Relaxed surfaces of Sm2Mn2O7 (Fd-3m)

Miller indices refer to the conventional cell with roughly a = 10.1 Å. A slab's termination, or an adsorbate's site, needn't be the most stable one. Unless it was free, the lattice is the bulk crystal's, which may come from another functional.

A (110) slab with H added as an adsorbate (1 H, 12 Mn, 42 O and 12 Sm atoms, net moment 37 μB), relaxed in r2SCAN with the first 20 atoms held:
67
Lattice="7.1066 0 0 0 10.0503 0 0 0 26.1199" pbc="T T F"
Sm 5.327 6.915 6.462
O 6.744 3.861 6.848
O 3.906 3.845 6.858
O 0.248 6.344 6.963
O 3.302 6.334 6.955
Mn 5.331 3.17 7.376
O 5.324 8.683 7.812
O 1.771 1.188 8.048
O 5.324 1.634 8.235
Mn 0.095 5.169 8.248
Mn 3.452 5.166 8.246
O 1.773 4.464 8.384
O 5.326 5.727 8.356
O 1.773 8.433 8.419
Sm 0.069 9.947 8.474
Sm 3.476 9.949 8.475
O 3.939 3.697 9.665
O 6.713 3.691 9.656
O 0.348 6.315 9.718
O 3.196 6.316 9.714
Sm 1.773 2.618 9.763
Sm 5.325 7.497 9.976
Mn 5.325 2.495 10.127
Mn 1.772 7.554 10.061
O 3.881 1.207 10.434
O 6.765 1.204 10.434
O 0.301 8.761 10.462
O 3.245 8.76 10.463
O 5.33 3.301 11.744
O 1.771 3.615 11.791
Sm 0.017 4.962 11.795
Sm 3.528 4.96 11.796
O 5.325 6.289 11.796
O 1.775 6.722 11.83
O 5.325 9.285 11.839
O 1.772 0.64 11.932
Mn 3.55 10.009 11.861
Mn 7.098 10.009 11.861
O 0.296 8.693 13.227
O 3.251 8.693 13.227
O 3.92 1.135 13.363
O 6.725 1.133 13.361
Mn 5.324 2.478 13.528
Mn 1.773 7.5 13.619
Sm 5.325 7.495 13.619
Sm 1.771 2.402 13.682
O 3.88 3.671 13.943
O 0.369 6.213 13.927
O 3.176 6.215 13.932
O 6.77 3.665 13.956
O 5.327 5.667 15.214
Sm 0.067 9.872 15.243
Sm 3.479 9.875 15.245
Mn 3.555 5.041 15.338
Mn 7.1 5.045 15.337
O 1.774 8.349 15.269
O 1.773 4.269 15.419
O 1.77 1.164 15.592
O 5.323 8.513 15.764
O 5.328 1.171 16.161
H 1.774 3.808 16.275
Mn 5.332 2.821 16.613
O 3.932 3.708 16.749
O 0.215 6.169 16.678
O 3.341 6.152 16.69
O 6.715 3.734 16.768
Sm 5.33 6.826 17.158

A (110) slab with H added as an adsorbate (1 H, 12 Mn, 42 O and 12 Sm atoms, net moment 37 μB), relaxed in r2SCAN with the first 20 atoms held:
67
Lattice="7.1066 0 0 0 10.0503 0 0 0 26.1199" pbc="T T F"
Sm 5.327 6.915 6.462
O 6.744 3.861 6.848
O 3.906 3.845 6.858
O 0.248 6.344 6.963
O 3.302 6.334 6.955
Mn 5.331 3.17 7.376
O 5.324 8.683 7.812
O 1.771 1.188 8.048
O 5.324 1.634 8.235
Mn 0.095 5.169 8.248
Mn 3.452 5.166 8.246
O 1.773 4.464 8.384
O 5.326 5.727 8.356
O 1.773 8.433 8.419
Sm 0.069 9.947 8.474
Sm 3.476 9.949 8.475
O 3.939 3.697 9.665
O 6.713 3.691 9.656
O 0.348 6.315 9.718
O 3.196 6.316 9.714
Sm 1.775 2.607 9.777
Sm 5.322 7.503 9.981
Mn 5.326 2.493 10.126
Mn 1.773 7.56 10.055
O 3.884 1.207 10.436
O 6.759 1.204 10.428
O 0.298 8.761 10.46
O 3.245 8.76 10.464
O 5.336 3.297 11.744
O 1.769 3.608 11.805
Sm 0.02 4.959 11.763
Sm 3.53 4.95 11.789
O 5.325 6.288 11.798
O 1.778 6.73 11.819
O 1.77 0.647 11.906
O 5.32 9.287 11.853
Mn 3.539 10.015 11.863
Mn 7.101 10.017 11.858
O 0.302 8.705 13.223
O 3.23 8.704 13.237
O 6.725 1.148 13.349
O 3.908 1.125 13.378
Mn 5.307 2.459 13.529
Mn 1.771 7.498 13.583
Sm 5.323 7.473 13.63
Sm 1.794 2.463 13.764
O 3.897 3.674 13.931
O 0.35 6.232 13.889
O 3.194 6.245 13.905
O 6.761 3.675 13.962
O 1.773 4.336 15.216
Mn 0.078 4.982 15.25
O 5.344 5.633 15.233
Sm 0.036 9.89 15.225
Mn 3.465 5.034 15.309
O 1.735 8.297 15.295
Sm 3.467 9.85 15.258
O 1.762 1.106 15.591
O 5.324 8.487 15.819
O 5.319 1.242 16.081
H 1.133 6.855 16.349
Mn 5.322 2.902 16.554
O 3.279 6.217 16.64
O 0.376 6.293 16.627
O 3.903 3.735 16.742
O 6.705 3.829 16.753
Sm 5.289 6.741 17.123

A (110) slab with H added as an adsorbate (1 H, 12 Mn, 42 O and 12 Sm atoms, net moment 37 μB), relaxed in r2SCAN with the first 20 atoms held:
67
Lattice="7.1066 0 0 0 10.0503 0 0 0 26.1199" pbc="T T F"
Sm 5.327 6.915 6.462
O 6.744 3.861 6.848
O 3.906 3.845 6.858
O 0.248 6.344 6.963
O 3.302 6.334 6.955
Mn 5.331 3.17 7.376
O 5.324 8.683 7.812
O 1.771 1.188 8.048
O 5.324 1.634 8.235
Mn 0.095 5.169 8.248
Mn 3.452 5.166 8.246
O 1.773 4.464 8.384
O 5.326 5.727 8.356
O 1.773 8.433 8.419
Sm 0.069 9.947 8.474
Sm 3.476 9.949 8.475
O 3.939 3.697 9.665
O 6.713 3.691 9.656
O 0.348 6.315 9.718
O 3.196 6.316 9.714
Sm 1.773 2.605 9.783
Sm 5.324 7.5 9.987
Mn 1.772 7.566 10.038
Mn 5.325 2.491 10.12
O 3.887 1.203 10.431
O 6.759 1.2 10.426
O 0.3 8.759 10.461
O 3.245 8.759 10.465
O 5.33 3.292 11.739
O 1.771 3.607 11.809
Sm 0.001 4.93 11.79
Sm 3.543 4.931 11.794
O 5.325 6.286 11.798
O 1.777 6.735 11.815
O 1.772 0.656 11.888
O 5.322 9.285 11.87
Mn 0.002 10.02 11.861
Mn 3.537 10.021 11.867
O 0.335 8.723 13.246
O 6.732 1.149 13.346
O 3.201 8.724 13.261
O 3.913 1.14 13.365
Mn 5.323 2.482 13.527
Mn 1.77 7.456 13.512
Sm 5.323 7.468 13.641
Sm 1.779 2.506 13.793
O 3.899 3.677 13.938
O 0.356 6.243 13.866
O 3.188 6.248 13.879
O 6.757 3.668 13.958
O 1.777 4.366 15.23
O 5.334 5.654 15.217
Sm 0.005 9.936 15.224
Sm 3.521 9.916 15.248
Mn 0.089 5.059 15.316
Mn 3.468 5.057 15.327
O 1.747 8.238 15.377
O 1.767 1.086 15.594
O 5.325 8.526 15.797
O 5.322 1.268 16.035
H 1.594 7.465 15.977
Mn 5.336 2.945 16.508
O 0.303 6.306 16.581
O 3.297 6.258 16.624
O 3.922 3.778 16.755
O 6.723 3.828 16.778
Sm 5.344 6.767 17.13

A (110) slab with H added as an adsorbate (1 H, 12 Mn, 42 O and 12 Sm atoms, net moment 37 μB), relaxed in r2SCAN with the first 20 atoms held:
67
Lattice="7.1066 0 0 0 10.0503 0 0 0 26.1199" pbc="T T F"
Sm 5.327 6.915 6.462
O 6.744 3.861 6.848
O 3.906 3.845 6.858
O 0.248 6.344 6.963
O 3.302 6.334 6.955
Mn 5.331 3.17 7.376
O 5.324 8.683 7.812
O 1.771 1.188 8.048
O 5.324 1.634 8.235
Mn 0.095 5.169 8.248
Mn 3.452 5.166 8.246
O 1.773 4.464 8.384
O 5.326 5.727 8.356
O 1.773 8.433 8.419
Sm 0.069 9.947 8.474
Sm 3.476 9.949 8.475
O 3.939 3.697 9.665
O 6.713 3.691 9.656
O 0.348 6.315 9.718
O 3.196 6.316 9.714
Sm 1.775 2.608 9.776
Sm 5.322 7.502 9.981
Mn 5.325 2.493 10.127
Mn 1.773 7.557 10.057
O 3.883 1.207 10.434
O 6.76 1.204 10.431
O 0.299 8.761 10.461
O 3.245 8.761 10.462
O 5.332 3.297 11.745
O 1.771 3.606 11.805
Sm 0.023 4.961 11.764
Sm 3.528 4.954 11.789
O 5.326 6.287 11.798
O 1.777 6.725 11.82
O 1.77 0.643 11.912
O 5.322 9.286 11.85
Mn 3.541 10.013 11.861
Mn 7.101 10.015 11.86
O 0.298 8.7 13.222
O 3.241 8.697 13.226
O 3.91 1.133 13.371
O 6.723 1.145 13.359
Mn 5.31 2.46 13.527
Mn 1.773 7.501 13.594
Sm 5.327 7.473 13.628
Sm 1.788 2.456 13.76
O 3.897 3.676 13.942
O 6.763 3.682 13.943
O 0.35 6.229 13.902
O 3.195 6.24 13.914
O 1.771 4.326 15.228
Sm 0.049 9.873 15.236
Sm 3.471 9.854 15.248
Mn 0.075 4.966 15.253
Mn 3.463 5.023 15.312
O 5.343 5.629 15.25
O 1.755 8.324 15.27
O 1.763 1.11 15.592
O 5.318 8.472 15.821
O 5.31 1.21 16.106
Mn 5.313 2.864 16.58
O 6.714 3.759 16.728
O 0.374 6.227 16.683
O 3.234 6.21 16.661
H 1.336 6.429 16.687
O 3.914 3.742 16.755
Sm 5.276 6.728 17.119

A (110) slab (12 Mn, 42 O and 12 Sm atoms, net moment 36 μB), relaxed in r2SCAN with the first 20 atoms held:
66
Lattice="7.1066 0 0 0 10.0503 0 0 0 26.1199" pbc="T T F"
Sm 5.327 6.915 6.462
O 6.744 3.861 6.848
O 3.906 3.845 6.858
O 0.248 6.344 6.963
O 3.302 6.334 6.955
Mn 5.331 3.17 7.376
O 5.324 8.683 7.812
O 1.771 1.188 8.048
O 5.324 1.634 8.235
Mn 0.095 5.169 8.248
Mn 3.452 5.166 8.246
O 1.773 4.464 8.384
O 5.326 5.727 8.356
O 1.773 8.433 8.419
Sm 0.069 9.947 8.474
Sm 3.476 9.949 8.475
O 3.939 3.697 9.665
O 6.713 3.691 9.656
O 0.348 6.315 9.718
O 3.196 6.316 9.714
Sm 1.772 2.604 9.794
Sm 5.325 7.505 9.977
Mn 1.772 7.555 10.045
Mn 5.324 2.472 10.117
O 3.896 1.216 10.386
O 6.749 1.214 10.386
O 0.295 8.755 10.44
O 3.251 8.754 10.441
O 1.772 0.662 11.807
O 5.328 3.24 11.808
O 1.771 3.638 11.808
Sm 0.029 4.997 11.808
Sm 3.514 4.996 11.808
O 5.325 6.303 11.808
O 1.774 6.728 11.808
O 5.325 9.315 11.808
Mn 0 10.035 11.807
Mn 3.541 10.035 11.807
O 3.896 1.217 13.23
O 6.749 1.214 13.229
O 0.296 8.755 13.175
O 3.251 8.754 13.174
Mn 5.324 2.472 13.499
Sm 5.325 7.505 13.638
Mn 1.772 7.555 13.57
Sm 1.772 2.604 13.823
O 0.348 6.316 13.898
O 3.196 6.317 13.902
O 3.939 3.697 13.951
O 6.713 3.692 13.959
Sm 0.07 9.945 15.141
Sm 3.476 9.948 15.14
O 1.773 4.464 15.232
O 1.773 8.433 15.196
O 5.327 5.729 15.26
O 5.324 1.633 15.38
Mn 0.094 5.169 15.368
Mn 3.453 5.166 15.37
O 1.771 1.187 15.568
O 5.324 8.685 15.805
Mn 5.331 3.165 16.243
O 0.249 6.343 16.654
O 3.303 6.333 16.662
O 3.908 3.845 16.758
O 6.743 3.861 16.767
Sm 5.328 6.916 17.154
